Relaxed structures from a DFT study of the aqueous cleavage of the Si-O bond of Si(OH)3-OHf(OH)3 (a cluster model of a silicate of Hf) by HF with H3O⁺; 3 further explicit waters, its parts already together

They can include metastable forms and fragments. Learned potentials proposed many of the starting structures.

The reactants' complex (1 F, 16 H, 1 Hf, 11 O and 1 Si atoms, charge +1, singlet), relaxed in B3LYP-D4 in a continuum of water:
30
pbc="F F F"
O -0.027 0.62 2.516
Hf 1.057 -0.511 0.985
O 0.946 -2.404 2.207
O 2.793 -0.225 1.801
O 0.959 0.981 -0.318
Si 0.268 1.868 -1.484
O 0.687 1.285 -2.952
O 0.648 3.456 -1.389
O -1.372 1.872 -1.271
F 0.449 -1.312 -2.829
O 1.518 -1.806 -0.691
O -1.044 -1.194 0.654
O -1.874 -0.814 -1.795
O -1.895 2.089 1.481
H 0.488 1.145 3.15
H 0.291 -3.106 2.067
H 3.505 -0.294 2.446
H 0.665 0.291 -3.017
H 1.581 3.713 -1.397
H -1.786 1.007 -1.495
H -0.785 1.206 2.163
H 1.078 -1.627 -1.626
H 1.729 -2.808 2.617
H 1.592 -2.765 -0.56
H -1.441 -1.093 -0.268
H -1.741 -0.99 1.297
H -2.63 -1.297 -2.159
H -1.065 -1.098 -2.308
H -1.8 2.029 0.501
H -2.794 1.782 1.674

The products' complex (1 F, 16 H, 1 Hf, 11 O and 1 Si atoms, charge +1, singlet), relaxed in B3LYP-D4 in a continuum of water:
30
pbc="F F F"
O 1.847 -0.783 -1.639
Hf 0.06 0.509 -1.011
O -1.047 -1.436 -1.364
O 1.403 1.904 -0.385
O -1.574 1.369 -0.16
Si -0.083 2.669 2.787
O -1.576 2.619 2.167
O 0.434 1.175 3.251
O 1.053 3.284 1.821
F -0.177 3.614 4.079
O 0.431 -0.506 0.991
O -0.209 0.977 -2.877
O -1.297 -2.593 1.097
O 0.66 -2.803 -3.006
H 1.593 -1.577 -2.176
H -0.59 -2.042 -1.998
H 2.305 1.975 -0.729
H -1.653 2.14 1.284
H -0.112 0.661 3.867
H 1.232 2.795 0.956
H 2.434 -1.1 -0.934
H -0.15 -1.275 1.212
H -1.252 -1.97 -0.558
H 0.516 0.039 1.807
H -0.336 1.069 -3.825
H -2.272 1.751 -0.713
H -2.125 -2.511 1.596
H -0.979 -3.495 1.267
H 0.583 -2.728 -3.971
H 0.88 -3.732 -2.834

An intermediate (1 F, 16 H, 1 Hf, 11 O and 1 Si atoms, charge +1, singlet), relaxed in B3LYP-D4 in a continuum of water:
30
pbc="F F F"
O -1.281 -1.269 2.308
Hf -0.845 0.672 1.361
O 1.115 -0.286 0.813
O -0.01 1.432 2.985
O -0.162 2.025 -0.171
Si 0.766 2.023 -1.762
O 0.424 3.649 -1.853
O -0.318 0.871 -2.329
O 2.1 1.458 -0.91
F 1.626 2.031 -3.238
O -2.602 1.543 1.597
O -1.602 -0.451 -0.45
O -1.214 -3.029 0.371
O 1.474 -2.883 0.049
H -1.295 -2.073 1.704
H 1.66 0.276 0.198
H 0.861 1.306 3.382
H 0.773 4.091 -2.641
H -1.172 -0.099 -1.279
H 2.871 1.255 -1.461
H -0.803 -1.508 3.119
H -0.121 0.529 -3.213
H 1.227 -1.228 0.531
H -3.4 1.631 1.059
H -0.536 2.911 -0.025
H -1.518 -1.431 -0.429
H -0.254 -3.193 0.214
H -1.673 -3.879 0.289
H 1.834 -2.987 -0.847
H 2.074 -3.385 0.625

An intermediate (1 F, 16 H, 1 Hf, 11 O and 1 Si atoms, charge +1, singlet), relaxed in B3LYP-D4 in a continuum of water:
30
pbc="F F F"
O -0.146 0.452 2.633
Hf 0.799 -0.751 1.063
O 0.666 -2.749 2.127
O 2.608 -0.657 1.845
O 0.845 0.742 -0.192
Si 0.473 1.4 -1.662
O -1.093 1.245 -2.289
O 0.97 -0.082 -2.476
O 1.598 2.313 -2.497
F -0.08 2.89 -0.827
O 1.149 -1.92 -0.757
O -1.321 -1.34 0.752
O -2.342 -1.045 -1.601
O -1.217 2.555 1.592
H 0.389 0.679 3.411
H -0.032 -3.402 1.953
H 3.068 -1.132 2.549
H -1.677 1.982 -2.055
H 0.719 -0.176 -3.405
H 1.569 3.255 -2.275
H -0.572 1.315 2.287
H 1.055 -1.3 -1.58
H 1.452 -3.236 2.426
H 0.711 -2.767 -0.932
H -1.74 -1.249 -0.173
H -1.999 -1.133 1.413
H -1.899 -0.223 -1.939
H -2.074 -1.753 -2.207
H -0.776 2.711 0.722
H -1.102 3.376 2.095
